Zr4InGe (P4/mcc)

The starting structure is a guess, made by putting other elements into a known structure and scaling its cell.

Our DFT code relaxed the cell in r2SCAN, with our DFT code's soft PAW datasets, plane waves to 500 eV, Gaussian smearing of 0.1 eV. A copy was also relaxed with PBEsol (our DFT code), the machine-learned potential MACE-MPA-0 and the hybrid HSE06 (our DFT code).

Computing times, on virtual CPUs of a shared AMD EPYC server
Method | k-points | One run
r2SCAN (our DFT code) | 5×5×5 | 47 s on 1 CPU
r2SCAN (VASP) | 5×5×5 | not given
PBEsol (our DFT code) | 5×5×5 | 28 s on 1 CPU
MS-PBEl (VASP) | 5×5×5 | not given
r2SCAN+D3(BJ)-ATM (our DFT code) | 5×5×5 | 68 s on 2 CPUs
HSE06 (our DFT code) | 5×5×5 | 58 s on 6 CPUs
MACE-MPA-0 | n/a | under 1 s on 1 CPU
One run is the wall time to compute the 12-atom cell from scratch, at fixed geometry with those k-points, plus any analysis of its bands, orbitals and charges, which differs between methods.

HSE06 tends to make a metal's bands too wide and its moments too large, so a GGA is often nearer to measurement. The density of states is a broadened average over interpolated bands, and can be 20% or more from the value at the Fermi level itself.

data_Zr4InGe
_symmetry_space_group_name_H-M 'P4/mcc'
_symmetry_Int_Tables_number 124
_cell_length_a 6.787
_cell_length_b 6.787
_cell_length_c 5.593
_cell_angle_alpha 90
_cell_angle_beta 90
_cell_angle_gamma 90
loop_
_atom_site_label
_atom_site_fract_x
_atom_site_fract_y
_atom_site_fract_z
Ge1 0.5 0.5 0.25
Zr1 0.1629 0.3586 0
In1 0 0 0.25

Formation energy (eV/atom): r2SCAN gives −0.523, PBEsol gives −0.499, MACE-MPA-0 gives −0.427, HSE06 gives −0.522
Bulk modulus (GPa): PBEsol gives 114, MACE-MPA-0 gives 93, HSE06 gives 113
Density of states within 0.4 eV of E_F (states/eV per atom): r2SCAN gives 0.85, PBEsol gives 0.89, HSE06 gives 0.66
Shear modulus (GPa): PBEsol gives 66, MACE-MPA-0 gives 44

At 0 K, PBEsol finds no imaginary vibration at the zone centre.